Relaxed point defects in La10Bi8O27 (P1)

Each is one defect in a periodic cell, named by the atoms that it adds and removes. Nearby atoms may have rearranged, and its site needn't be the most stable one. Unless it was free, the lattice is the bulk crystal's, which may come from another functional.

O in place of one La atom (Bi16La19O55, charge -5), loosely relaxed in r2SCAN:
90
Lattice="-6.1619 10.1927 -0.0003 -6.1588 3.062 9.7545 10.2822 10.1925 -0.0016" pbc="T T T"
La 2.083 10.275 0.127
La 4.09 20.384 0.062
O 6.212 7.787 0.523
O -2.102 7.955 0.522
O -0.011 4.228 0.618
O 5.249 8.919 0.663
O -4.091 11.387 0.736
O 6.144 14.391 0.665
O 4.178 18.006 0.722
O 2.016 7.859 0.776
O -0.051 11.437 0.801
O -2.227 14.484 0.8
O 2.152 14.514 0.75
O 3.932 11.642 1.015
O 8.428 11.683 1.14
O -3.965 6.491 2.397
O -0.133 6.503 2.392
O 4.378 6.683 2.439
O -2.075 10.299 2.377
O 1.824 16.875 2.424
O -6.097 10.263 2.488
O 1.968 10.371 2.583
Bi -3.867 4.426 2.713
Bi -0.386 4.43 2.671
Bi -2.051 14.876 2.843
Bi 2.076 14.862 2.801
La -0.013 18.535 2.85
La -2.062 7.936 2.947
Bi -4.094 11.059 3
La 4.158 17.944 3.024
La 2.051 7.778 3.059
O 6.239 10.894 3.149
Bi -0.038 11.064 3.062
Bi 4.043 11.282 3.136
Bi -8.047 11.224 3.19
O 4.03 15.282 3.302
O -3.941 15.362 3.483
O -4.109 9.015 3.721
O -0.035 9.028 3.749
O 4.064 9.209 3.764
O 2.143 19.365 3.833
O -0.001 17.719 5.341
O -2.098 7.508 5.422
O -6.091 7.461 5.489
O 2.04 7.519 5.512
O -3.991 11.255 5.51
O 0.052 11.293 5.659
O 4.043 11.373 5.896
Bi -0.034 15.743 6.131
La -4.098 8.827 6.219
Bi 4.18 15.628 6.209
Bi -4.126 15.69 6.199
La 2.089 18.771 6.25
La -2.04 19.025 6.213
Bi -2.064 5.517 6.252
La -0.005 8.812 6.276
Bi -2.134 11.985 6.332
Bi 2.056 11.999 6.547
Bi -0.007 22.261 6.491
O 2.111 16.319 6.627
Bi -6.083 12.152 6.659
O -2.08 16.376 6.669
O -4.098 6.201 6.841
O -6.324 10.083 6.849
O -6.2 16.395 6.783
O 0.223 20.214 6.847
O -8.157 12.648 6.921
O 2.037 9.922 7.026
O -2.013 9.967 7.006
O 0.016 15.704 8.205
O -2.823 12.246 8.271
O -6.199 5.131 8.373
O -8.208 15.497 8.395
O -4.123 15.461 8.415
O -8.222 8.522 8.623
O -4.214 8.68 8.584
O 2.37 12.166 8.622
O -10.5 12.266 8.563
O -1.966 18.823 8.567
O 0.021 8.572 8.656
O -6.003 12.247 8.742
La 2.017 16.434 9.247
La -2.009 16.472 9.244
La -4.148 6.379 9.289
La -6.146 16.566 9.263
La -6.164 9.807 9.518
La -2.113 10.02 9.484
La -4.001 20.014 9.454
La 0.038 19.978 9.473
La -8.232 13.274 9.566

O in place of one La atom (Bi16La19O55, charge +2, atomic moments summing to 0.9 μB), loosely relaxed in r2SCAN:
90
Lattice="-6.1619 10.1927 -0.0003 -6.1588 3.062 9.7545 10.2822 10.1925 -0.0016" pbc="T T T"
O 1.858 7.578 0.486
O 6.251 8.024 0.546
O -2.544 8.143 0.729
O 4.078 11.354 0.735
O 2.076 14.42 0.732
O -2.104 14.464 0.683
O 4.109 18.113 0.669
O 8.169 11.256 0.79
O 6.068 14.417 0.813
O -4.069 11.419 0.862
O -0.018 11.47 0.884
O 0.007 3.84 1.066
O 4.321 6.62 2.31
O 1.971 10.137 2.282
O 2.021 16.803 2.447
O -6.126 10.423 2.46
O -2.013 10.455 2.504
O 6.104 10.491 2.495
O -4.128 6.522 2.647
Bi -2.006 14.805 2.716
Bi 6.085 14.679 2.85
Bi 2.016 14.768 2.761
O -0.219 6.443 2.873
Bi 4.027 11.067 2.922
Bi 8.225 11.165 2.936
Bi 0.096 4.431 3.033
La -2.093 7.952 2.966
Bi 0.041 11.056 2.987
Bi -4.114 11.167 3.018
La 4.114 18.158 2.996
La 0.039 18.294 2.997
La 1.98 7.767 3.116
O -4.008 15.178 3.119
O 4.028 14.569 3.289
O 4.026 9.062 3.712
O 0.015 9.089 3.835
O 2.065 19.405 3.795
O -4.104 9.2 3.868
O -6.122 7.371 5.393
O -2.132 7.443 5.442
O 2.06 7.444 5.419
O -0.007 17.655 5.392
O 4.107 11.334 5.903
O -7.982 12.535 5.861
O -4.365 12.499 5.95
La -0.032 8.542 6.226
La -4.116 8.625 6.158
Bi -4.076 15.622 6.249
La -2.043 19.011 6.193
Bi -2.137 5.47 6.323
Bi 6.093 12.055 6.333
Bi 4.158 15.637 6.324
Bi -0.01 15.669 6.275
La 2.057 18.759 6.282
Bi 2.037 12.043 6.446
O -6.151 9.947 6.555
Bi -6.201 11.96 6.632
Bi -2.05 12.028 6.573
O 1.803 10.006 6.817
O -6.2 16.313 6.782
O 2.11 16.286 6.771
O -2.065 16.371 6.8
O 0.228 20.252 6.816
O -2.028 9.937 6.881
O -4.135 6.357 6.995
O -0.086 12.647 7.112
O -10.372 12.48 8.384
O -4.117 15.412 8.414
O -8.264 15.452 8.45
O 0.02 15.527 8.407
O -6.161 5.251 8.483
O -8.559 8.429 8.548
O 2.34 12.29 8.488
O -6.197 12.629 8.536
O -2.098 18.876 8.535
O -2.374 12.129 8.644
O 0.028 8.58 8.653
O -4.242 8.901 8.836
La -6.174 16.498 9.246
La -2.045 16.608 9.267
La 2.078 16.575 9.341
La -4.193 6.306 9.435
O -5.035 9.84 9.44
La 0.048 20.028 9.422
La -3.993 20.085 9.433
La -1.686 9.843 9.491
La 0.013 13.321 9.518
La -6.141 3.072 9.727
La -8.286 13.281 9.707
La -4.141 13.374 9.659

O in place of one La atom (Bi16La19O55, charge -2, atomic moments summing to 0.9 μB), loosely relaxed in r2SCAN:
90
Lattice="-6.1619 10.1927 -0.0003 -6.1588 3.062 9.7545 10.2822 10.1925 -0.0016" pbc="T T T"
La 2.117 10.263 0.079
La 4.087 20.385 0.057
O 6.045 8.243 0.441
O -2.076 7.981 0.535
O 0.099 4.217 0.72
O -4.087 11.396 0.735
O 6.12 14.401 0.735
O -2.155 14.462 0.695
O 2.094 14.47 0.71
O 1.994 7.829 0.754
O -0.019 11.458 0.788
O 4.207 18.016 0.754
O 4.951 8.885 0.948
O 3.962 11.668 1.022
O 8.398 11.713 1.157
O -2.053 10.392 2.424
O 1.782 16.846 2.371
O -3.857 6.442 2.485
O -0.17 6.494 2.455
O -6.127 10.295 2.49
O 2.017 10.34 2.537
O -1.779 16.803 2.461
Bi 0.084 4.487 2.748
Bi -2.018 14.791 2.716
Bi 2.021 14.83 2.721
Bi 6.069 14.643 2.762
La 2.079 7.904 3.044
La -2.038 8.009 2.963
Bi -4.093 11.093 2.994
Bi -0.004 11.1 3.023
La 4.141 18.044 3.036
O 6.236 10.793 3.114
Bi 4.056 11.246 3.128
O 4.054 15.215 3.087
La 0.023 18.5 3.051
Bi -8.07 11.231 3.197
O -4.051 15.079 3.183
O -4.115 9.048 3.675
O 0.001 9.072 3.73
O 4.075 9.184 3.798
O 2.156 19.349 3.864
O -2.094 7.513 5.403
O 2.062 7.502 5.444
O 0.013 17.708 5.358
O -6.116 7.427 5.456
O -4.024 11.254 5.508
O 0.034 11.308 5.696
O 4.038 11.381 5.91
Bi -2.041 5.531 6.223
La -4.118 8.818 6.173
Bi 4.15 15.614 6.228
Bi -4.114 15.704 6.231
Bi -0.035 15.73 6.176
La -2.045 19.034 6.248
La -0.001 8.843 6.267
Bi -2.131 11.969 6.314
La 2.103 18.775 6.311
Bi -0.007 22.248 6.51
Bi 2.05 11.993 6.577
Bi -6.113 12.129 6.627
O 2.099 16.323 6.673
O -2.077 16.404 6.702
O -4.105 6.151 6.783
O -6.165 16.436 6.783
O -6.327 10.059 6.88
O 0.217 20.196 6.893
O -2.056 9.925 6.954
O 2.046 9.904 7.031
O -8.174 12.618 6.995
O 0.016 15.703 8.247
O -2.684 12.192 8.309
O -6.197 5.154 8.374
O -4.108 15.439 8.386
O -8.196 15.499 8.359
O -4.181 8.664 8.559
O -10.515 12.266 8.581
O -2.004 18.842 8.616
O -8.191 8.513 8.695
O -0.006 8.685 8.731
O 2.339 12.129 8.667
O -5.952 12.262 8.706
La -4.129 6.335 9.22
La -2.003 16.476 9.239
La -6.153 16.59 9.228
La 2.009 16.412 9.263
La -2.247 9.907 9.368
La -3.945 19.995 9.437
La -6.169 9.836 9.498
La -8.21 13.284 9.54
La 0.059 20.019 9.481

O in place of one Bi atom (Bi15La20O55, charge -1), loosely relaxed in r2SCAN:
90
Lattice="-6.1619 10.1927 -0.0003 -6.1588 3.062 9.7545 10.2822 10.1925 -0.0016" pbc="T T T"
La 2.048 10.217 0.029
La 4.112 20.371 0.026
O -1.992 8.049 0.506
O 6.128 7.988 0.531
O 2.022 7.883 0.736
O 1.913 14.604 0.747
O 4.097 18.032 0.733
O 0.031 4.177 0.808
O -4.086 11.354 0.797
O -0.057 11.372 0.848
O 4.141 11.355 0.804
O -2.182 14.372 0.766
O 6.024 14.396 0.845
O 8.157 11.343 0.863
O 2.551 15.263 1.915
O -3.817 6.644 2.249
O 1.846 16.534 2.233
O 4.232 6.548 2.389
O -0.169 6.578 2.444
O 6.164 10.337 2.46
O -6.198 10.359 2.458
O 2.043 10.402 2.471
O -2.051 10.478 2.507
Bi 0.008 4.571 2.821
Bi -2.088 14.738 2.78
Bi -3.997 4.675 2.867
La -2.043 8.101 2.948
La -0.017 18.152 2.944
La 2.047 7.885 3.027
Bi 8.205 11.002 2.978
Bi -4.149 11.108 2.974
Bi 4.132 11.117 2.97
Bi 0.003 11.154 2.976
La 4.16 17.862 3.023
O -4.115 15.076 3.237
O -4.163 9.098 3.708
O 4.089 9.093 3.701
O 4.499 15.406 3.705
O 2.085 19.171 3.735
O 0.034 9.182 3.834
O -2.113 7.45 5.372
O -0.077 17.641 5.381
O 2.089 7.413 5.454
O -6.153 7.469 5.54
O -4.139 11.266 5.963
O 4.097 11.256 6.014
La -4.134 8.838 6.202
Bi 4.121 15.632 6.186
La -2.042 19.019 6.222
Bi -2.098 5.45 6.253
La -0.034 8.554 6.269
Bi -0.048 15.645 6.28
Bi -4.072 15.663 6.346
La 2.034 18.731 6.265
Bi -2.087 12.042 6.48
Bi 2.041 12.039 6.488
Bi -6.183 12.064 6.471
Bi -0.023 22.239 6.494
O -4.135 6.105 6.775
O -6.164 16.33 6.808
O 2.003 16.34 6.805
O -6.47 10.032 6.889
O -1.84 10 6.872
O 1.781 9.989 6.892
O -2.063 16.387 6.883
O 0.259 20.196 6.869
O -8.24 12.775 7.038
O -0.03 12.696 7.064
O -8.236 15.543 8.39
O -0.025 15.52 8.431
O -6.204 5.197 8.463
O -5.902 12.301 8.535
O -4.133 15.499 8.517
O -4.147 8.662 8.559
O -10.521 12.233 8.575
O -2.345 12.252 8.553
O 2.289 12.261 8.566
O -2.045 18.866 8.576
O -8.226 8.532 8.722
O -0.103 8.546 8.669
La -4.185 6.343 9.225
La -6.229 16.542 9.309
La 2.062 16.484 9.29
La -2.05 16.604 9.336
La -6.195 9.878 9.436
La -2.075 9.851 9.439
La -8.248 13.264 9.439
La -4.12 20.054 9.43
La -0.04 13.233 9.462
La 0.022 20.033 9.477

O in place of one Bi atom (Bi15La20O55, charge -3), loosely relaxed in r2SCAN:
90
Lattice="-6.1619 10.1927 -0.0003 -6.1588 3.062 9.7545 10.2822 10.1925 -0.0016" pbc="T T T"
La 2.044 10.2 0.012
La 4.115 20.326 0.029
O 2.131 14.534 0.112
O 6.083 8.011 0.523
O -1.89 8.054 0.553
O 1.915 7.897 0.738
O 0.033 4.252 0.776
O -4.074 11.35 0.799
O 4.145 11.314 0.796
O -0.045 11.382 0.844
O -2.058 14.403 0.765
O 4.119 17.999 0.763
O 8.193 11.365 0.859
O 6.057 14.282 0.891
O -3.763 6.59 2.241
O 0.664 15.933 2.222
O 4.016 6.649 2.383
O 6.191 10.384 2.444
O 1.887 16.749 2.39
O -6.198 10.36 2.451
O -2.043 10.46 2.498
O 2.038 10.471 2.489
O -0.061 6.538 2.632
Bi 0.081 4.497 2.821
Bi -1.939 14.834 2.761
Bi -3.985 4.627 2.887
Bi 4.165 11.16 2.946
La 2.04 7.995 3.044
La -2.011 8.076 2.968
Bi 8.212 11.033 2.986
Bi -4.143 11.09 2.988
Bi -0.011 11.188 2.969
La 4.111 17.828 3.028
La -0.025 18.133 2.96
O -4.022 14.591 3.167
O 4.46 15.352 3.636
O -4.151 9.051 3.69
O 4.084 9.179 3.738
O 2.095 19.251 3.814
O 0.025 9.243 3.874
O 2.105 7.433 5.418
O -2.101 7.457 5.394
O -0.065 17.645 5.418
O -6.115 7.447 5.544
O -4.161 11.244 5.908
O 4.121 11.289 6.116
La -4.104 8.822 6.197
Bi -4.072 15.627 6.25
Bi 4.151 15.61 6.204
La -2.022 19.034 6.245
Bi -2.045 5.446 6.289
La -0.02 8.566 6.296
Bi -0.022 15.633 6.25
La 2.047 18.72 6.263
Bi -6.188 12.036 6.45
Bi 2.043 11.974 6.529
Bi -2.111 12.073 6.489
Bi -0.008 22.306 6.506
O -4.098 6.09 6.797
O -1.845 10.027 6.798
O -2.076 16.326 6.801
O 2.051 16.316 6.783
O -6.119 16.365 6.819
O 0.362 20.28 6.769
O -6.452 10.009 6.92
O 1.825 9.934 6.977
O -0.057 12.667 7.039
O -8.227 12.843 7.037
O -4.104 15.214 8.36
O -8.199 15.542 8.413
O 0.022 15.48 8.38
O -6.161 5.201 8.467
O -5.9 12.294 8.501
O -1.722 18.829 8.504
O -4.112 8.647 8.559
O -10.471 12.221 8.604
O -2.352 12.196 8.567
O 2.27 12.337 8.569
O -8.246 8.522 8.722
O -0.205 8.599 8.659
La -4.123 6.344 9.263
La 2.067 16.471 9.272
La -6.046 16.595 9.327
La -2.074 16.594 9.28
La -6.162 9.868 9.445
La -2.073 9.834 9.465
La -0.013 13.221 9.458
La -8.207 13.279 9.457
La 0.05 20.011 9.461
La -4.249 19.856 9.638

O in place of one Bi atom (Bi15La20O55, charge -5), loosely relaxed in r2SCAN:
90
Lattice="-6.1619 10.1927 -0.0003 -6.1588 3.062 9.7545 10.2822 10.1925 -0.0016" pbc="T T T"
La 2.113 10.296 0.05
O -1.907 8.104 0.522
O 6.059 8.078 0.465
O 4.17 11.412 0.629
O 2.096 7.939 0.719
O -2.101 14.445 0.688
O 4.145 17.995 0.685
O 8.152 11.384 0.785
O -4.032 11.486 0.819
O 6.061 14.433 0.812
O -0.059 11.385 0.875
O 2.032 14.125 0.875
O 0.118 4.066 0.96
O 4.236 6.58 2.347
O -0.219 6.658 2.32
O 1.892 16.783 2.267
O -3.789 6.637 2.366
O -6.202 10.373 2.352
O 6.187 10.424 2.481
O 2.07 10.472 2.495
O -2.067 10.588 2.652
Bi -1.755 14.724 2.726
Bi 1.675 14.762 2.815
Bi 6.129 14.847 2.845
Bi 0.008 4.693 2.928
Bi 8.225 11.091 2.909
La -0.006 18.222 2.888
La 2.083 7.77 3.003
La -2.025 8.171 2.966
Bi -4.171 11.195 2.97
Bi 0.037 11.175 2.991
La 4.084 17.967 2.976
Bi 4.105 11.123 3.199
O 4.208 15.408 3.299
O 1.955 5.191 3.376
O 4.07 9.048 3.65
O -4.194 9.165 3.677
O 0.064 9.196 3.817
O 2.102 19.318 3.806
O 0.017 17.537 5.159
O -2.112 7.613 5.314
O 3.939 11.168 5.43
O 2.073 7.435 5.472
O -6.14 7.5 5.495
O -4.11 11.272 5.969
La -4.054 8.823 6.155
Bi -4.081 15.626 6.223
Bi -0.003 15.655 6.238
La -2.112 19.012 6.21
Bi -2.088 5.339 6.298
La -0.037 8.549 6.253
Bi 4.164 15.684 6.253
La 2.005 18.751 6.285
Bi 2.086 12.145 6.408
Bi -6.16 12.187 6.408
Bi -2.06 12.059 6.451
O -2.037 16.29 6.738
O -4.122 6.204 6.813
O 1.662 10.141 6.755
O -6.625 10.197 6.81
O -6.175 16.305 6.753
O 2.086 16.362 6.803
O -1.801 10.028 6.894
O -8.057 13.336 6.879
O 0.008 12.779 7.035
O 0.016 19.929 7.116
O -0.103 18.557 7.675
O -6.165 5.252 8.437
O -4.121 15.418 8.393
O 0.035 15.581 8.386
O -8.236 15.654 8.415
O -2.759 18.706 8.435
O -4.129 8.732 8.536
O -2.347 12.286 8.504
O 2.439 12.252 8.48
O -5.864 12.358 8.481
O -0.028 8.584 8.696
O -7.878 8.573 8.772
O -10.291 12.219 8.904
La -2.08 16.623 9.248
La -4.133 6.448 9.29
La -8.292 13.294 9.307
La -6.139 16.567 9.312
La 2.082 16.566 9.291
La -6.128 9.989 9.414
La -4.195 20.134 9.401
La -2.057 9.87 9.459
La -10.109 10.009 9.548
La -0.093 13.36 9.475
La -12.182 13.217 9.69

O in place of one Bi atom (Bi15La20O55, charge -2, atomic moments summing to 0.8 μB), loosely relaxed in r2SCAN:
90
Lattice="-6.1619 10.1927 -0.0003 -6.1588 3.062 9.7545 10.2822 10.1925 -0.0016" pbc="T T T"
La 2.06 10.2 0
La 4.109 20.349 0.037
O 2.088 14.588 0.192
O -1.901 8.046 0.536
O 6.175 7.941 0.581
O 0.003 4.263 0.734
O 1.931 7.894 0.722
O 4.161 11.327 0.785
O -4.076 11.366 0.797
O -0.029 11.384 0.824
O -2.049 14.398 0.757
O 6.022 14.36 0.849
O 3.984 17.997 0.8
O 8.188 11.352 0.869
O -3.776 6.629 2.235
O 4.061 6.609 2.391
O -6.169 10.375 2.473
O 6.179 10.364 2.451
O -2.031 10.469 2.469
O 2.049 10.464 2.469
O 1.768 16.496 2.478
O -0.062 6.552 2.58
Bi 0.017 4.509 2.776
Bi -2.014 14.778 2.765
Bi -4.029 4.657 2.862
Bi 0.004 11.195 2.945
Bi 4.154 11.17 2.941
La 2.04 7.987 3.022
La -1.993 8.089 2.954
Bi 8.215 10.999 2.983
Bi -4.111 11.126 2.98
O 0.826 15.669 2.972
La -0.068 18.167 2.972
O -4.088 14.567 3.124
La 4.221 17.91 3.061
O 4.431 15.418 3.614
O -4.119 9.084 3.701
O 4.085 9.168 3.71
O 2.096 19.176 3.737
O 0.036 9.246 3.85
O 2.108 7.439 5.395
O -2.09 7.455 5.379
O -0.062 17.67 5.415
O -6.118 7.47 5.548
O -4.151 11.267 5.952
O 4.114 11.287 6.016
La -4.088 8.84 6.212
Bi -4.051 15.644 6.246
Bi 4.145 15.627 6.197
La -2.018 19.046 6.216
Bi -2.051 5.447 6.271
La -0.02 8.564 6.264
Bi -0.037 15.657 6.26
La 2.047 18.734 6.261
Bi -6.186 12.046 6.454
Bi 2.049 12.004 6.475
Bi -2.095 12.071 6.503
Bi -0.024 22.307 6.53
O -4.103 6.101 6.785
O -1.847 10.019 6.799
O 2.036 16.332 6.777
O -6.107 16.351 6.789
O -2.071 16.391 6.828
O 0.329 20.27 6.778
O 1.842 9.949 6.938
O -6.449 10.015 6.918
O -8.238 12.809 7.046
O -0.032 12.616 7.065
O -4.087 15.251 8.367
O -8.199 15.542 8.394
O 0.005 15.466 8.395
O -6.172 5.202 8.456
O -5.9 12.309 8.505
O 2.318 12.341 8.517
O -1.86 18.911 8.524
O -0.191 8.592 8.621
O -4.091 8.651 8.565
O -10.501 12.19 8.633
O -2.305 12.186 8.593
O -8.291 8.521 8.7
La -4.126 6.346 9.247
La 2.051 16.47 9.256
La -6.045 16.588 9.293
La -2.111 16.614 9.298
La -2.053 9.811 9.447
La -6.155 9.881 9.444
La -4.095 19.898 9.436
La -0.005 13.196 9.462
La -8.199 13.279 9.453
La 0.059 19.991 9.45

La in place of one O atom (Bi16La21O53, charge +1), loosely relaxed in r2SCAN:
90
Lattice="-6.1619 10.1927 -0.0003 -6.1588 3.062 9.7545 10.2822 10.1925 -0.0016" pbc="T T T"
La -6.131 10.142 0.126
O -2.016 7.953 0.535
O 6.12 7.996 0.506
O 0.094 4.21 0.736
O 8.14 11.244 0.674
O -3.956 11.325 0.726
O 6.225 14.373 0.737
O 2.059 7.853 0.762
O 0.018 11.378 0.782
O 4.071 11.368 0.758
O 2.034 14.419 0.788
O -2.173 14.371 0.862
O 4.067 18.104 0.95
O -3.863 6.495 2.322
O -1.882 10.316 2.326
O 5.99 10.337 2.308
O -0.129 6.554 2.408
O 4.34 6.598 2.359
O 2.034 10.342 2.41
O 1.808 16.797 2.462
O -6.014 11.402 2.578
Bi -3.416 4.271 2.791
Bi -0.097 4.462 2.8
Bi -3.755 11.365 2.817
Bi 7.809 11.436 2.753
Bi 1.736 14.717 2.815
La -2.031 7.978 2.937
Bi 0.054 11.081 2.939
Bi 4.038 11.151 2.945
Bi -2.115 14.796 2.882
La 4.281 17.015 2.923
La -0.113 18.238 2.913
La 2.059 7.797 3.081
O -4.057 15.334 3.295
O -4.153 9.305 3.439
O 3.694 14.797 3.405
O 4.048 9.147 3.808
O 0.065 9.14 3.863
La -6.251 9.914 4.257
O -6.209 7.653 5.282
O -2.04 7.483 5.36
O 0.036 17.675 5.353
O 2.109 7.444 5.532
O -4.811 10.814 5.808
O -7.594 10.808 5.98
O 4.181 11.391 6.067
Bi -2.078 5.379 6.3
La 0.019 8.532 6.257
La -3.838 8.647 6.282
Bi -4.029 15.641 6.283
Bi 4.122 15.64 6.316
Bi -0.04 15.658 6.286
La -2.085 19.029 6.302
Bi 2.141 12.038 6.497
Bi -2.098 12.058 6.529
Bi -6.284 12.428 6.492
La 1.891 18.703 6.464
Bi 0.121 22.058 6.541
O -4.185 6.248 6.801
O -1.87 10.01 6.826
O -6.135 16.254 6.76
O 1.84 10.003 6.88
O -0.14 12.722 6.862
O 2.107 16.346 6.87
O -1.997 16.426 6.858
O -8.237 13.292 7.062
O 0.09 20.002 7.093
O -6.138 5.069 8.443
O -4.083 15.407 8.439
O 0.033 15.497 8.405
O -8.233 15.691 8.414
O -6.006 12.062 8.527
O -4.111 8.68 8.564
O -10.439 12.181 8.615
O -2.309 12.194 8.585
O 2.288 12.249 8.573
O -8.081 8.566 8.685
O -0.034 8.569 8.689
O -2.135 18.881 8.699
La -4.128 6.371 9.286
La -6.138 16.515 9.273
La -0.063 13.228 9.402
La 2.099 16.484 9.389
La -2.038 16.595 9.368
La -2.045 9.81 9.524
La -8.192 13.218 9.479
La -4.173 20.034 9.473
La 0.089 19.978 9.574
La -6.101 9.8 9.69
La -4.114 13.244 9.751

La in place of one O atom (Bi16La21O53, charge +3), loosely relaxed in r2SCAN:
90
Lattice="-6.1619 10.1927 -0.0003 -6.1588 3.062 9.7545 10.2822 10.1925 -0.0016" pbc="T T T"
La 2.034 10.211 0.03
O -2.083 7.943 0.571
O 6.071 8.029 0.558
O -4.045 11.394 0.65
O 4.143 17.961 0.63
O 2.025 7.914 0.75
O -0.064 4.165 0.813
O 7.933 11.225 0.759
O 4.239 11.263 0.829
O -0.041 11.399 0.817
O 2.068 14.303 0.818
O 6.144 14.321 0.757
O -2.1 14.461 0.774
O -5.99 10.282 2.246
O -3.886 6.455 2.438
O -0.046 6.596 2.429
O -2.026 10.374 2.351
O 1.9 16.733 2.428
O 4.137 6.602 2.476
O 2.016 10.472 2.477
Bi -3.974 11.148 2.749
Bi -0.034 4.559 2.835
Bi 7.476 11.357 2.83
Bi 6.169 14.624 2.783
Bi 2.065 14.706 2.816
Bi -2.086 14.758 2.796
La 4.244 17.679 2.79
Bi -0.022 11.163 2.943
La -0.047 18.179 2.905
La -2.028 8.032 2.985
La 2.059 7.994 3.039
Bi 4.04 11.28 2.98
O 4.128 15.107 3.102
O -4.134 14.626 3.197
O 4.207 9.284 3.646
O 1.772 19.59 3.69
O -4.138 9.123 3.75
O 0.006 9.215 3.824
La -6.357 10.149 4.501
O -0.101 17.595 5.297
O 2.076 7.412 5.386
O -2.014 7.498 5.354
O -6.253 7.776 5.405
O 4.19 11.51 5.958
O -4.821 10.906 6.074
Bi -4.086 15.626 6.239
Bi -0.106 15.583 6.2
La -2.096 19.003 6.237
Bi -2.102 5.421 6.312
La 0.001 8.542 6.256
La -3.859 8.661 6.269
O -7.675 10.902 6.289
Bi 4.102 15.795 6.252
La 1.766 18.663 6.324
Bi 2.129 12.013 6.379
Bi -2.196 12.017 6.484
Bi 0.219 22.061 6.493
Bi -6.304 12.538 6.649
O -4.186 6.281 6.8
O 1.88 9.977 6.795
O -0.213 12.723 6.775
O -6.142 16.286 6.778
O 2.013 16.315 6.76
O -2.07 16.365 6.785
O -1.888 9.993 6.876
O 0.003 19.984 7.038
O -8.298 13.411 7.101
O -0.016 15.485 8.328
O -6.202 5.165 8.366
O -4.105 15.341 8.409
O -8.26 15.764 8.417
O -2.371 12.221 8.548
O 2.21 12.247 8.47
O -8.158 8.52 8.639
O -4.179 8.709 8.627
O -10.384 12.147 8.563
O -2.226 18.759 8.56
O 0.025 8.593 8.679
O -6.08 12.172 8.674
La -0.071 13.166 9.21
La -2.078 16.528 9.237
La -4.167 6.423 9.288
La 2.057 16.447 9.261
La -6.164 16.536 9.262
La -4.157 19.994 9.379
La 0.102 19.982 9.448
La -2.108 9.831 9.518
La -8.263 13.262 9.506
La -6.158 9.849 9.635
La -2.038 23.363 9.67

La in place of one O atom (Bi16La21O53, charge +5), loosely relaxed in r2SCAN:
90
Lattice="-6.1619 10.1927 -0.0003 -6.1588 3.062 9.7545 10.2822 10.1925 -0.0016" pbc="T T T"
La 1.998 10.106 0.135
La 6.356 10.199 0.088
La 4.106 13.787 0.237
O 4.18 11.393 0.332
O -2.123 8.002 0.566
O 6.284 7.997 0.633
O 2.139 7.904 0.727
O 3.966 18.093 0.66
O 0.025 4.199 0.754
O -4.092 11.304 0.757
O 0.028 11.323 0.818
O -2.109 14.388 0.78
O 8.202 11.417 0.857
O 1.872 14.434 0.881
O 6.376 14.353 0.876
O -4.12 6.6 2.423
O -0.154 6.632 2.371
O 4.315 6.58 2.402
O -6.211 10.458 2.435
O 2.112 10.386 2.501
O -2.027 10.483 2.456
O 6.154 10.455 2.483
O 4.141 14.404 2.665
O 1.993 16.712 2.719
Bi -0.001 4.625 2.763
Bi -2.09 14.78 2.817
Bi -4.063 4.618 2.894
Bi -4.117 11.18 2.932
Bi 2.05 14.688 2.934
La 2.08 7.845 3.035
La -2.086 8.085 2.966
Bi -0.012 11.133 2.956
Bi 8.255 11.201 3.013
La 0.028 18.227 3.045
La 4.097 18.203 3
O -4.127 15.212 3.199
Bi 4.079 11.075 3.274
O -4.139 9.198 3.719
O 4.114 9.076 3.903
O 0.027 9.195 3.875
O 2.065 19.443 3.852
O -2.111 7.343 5.298
O -6.12 7.448 5.381
O 2.038 7.39 5.446
O 0.065 17.723 5.456
O 3.872 11.468 5.616
O -3.945 11.426 5.784
Bi -4.352 15.602 5.988
Bi 0.331 15.736 5.96
O -1.965 15.949 6.021
Bi -2.174 5.403 6.228
La -4.16 8.709 6.215
Bi -1.966 11.555 6.196
La -0.029 8.455 6.264
Bi 4.163 15.681 6.251
La -2.033 18.771 6.31
La 2.107 18.927 6.288
Bi 1.959 11.816 6.399
Bi -6.129 12.072 6.54
Bi 0.004 22.217 6.513
O -4.14 6.208 6.819
O -6.26 16.281 6.756
O 2.17 16.514 6.804
O -1.951 9.668 6.938
O -6.228 10.013 6.861
O 0.031 20.159 6.868
O 1.926 9.835 6.983
O -8.222 12.395 6.99
La -2.031 14.45 7.726
O 0.032 15.389 8.123
O -2.086 12.166 8.232
O -3.987 15.527 8.204
O -6.168 5.2 8.384
O 2.132 12.35 8.413
O -8.243 15.449 8.372
O -4.129 8.644 8.625
O -10.52 12.235 8.569
O -5.918 12.264 8.609
O -0.032 8.518 8.689
O -8.195 8.643 8.677
O -2.015 18.666 8.673
La 2.122 16.578 9.249
La -4.112 6.35 9.29
La -6.191 16.491 9.263
La -2.056 9.707 9.499
La -6.159 9.835 9.467
La -8.26 13.232 9.499
La -4.161 20.014 9.491
La 0.057 20.085 9.475
La 4.116 13.271 9.712
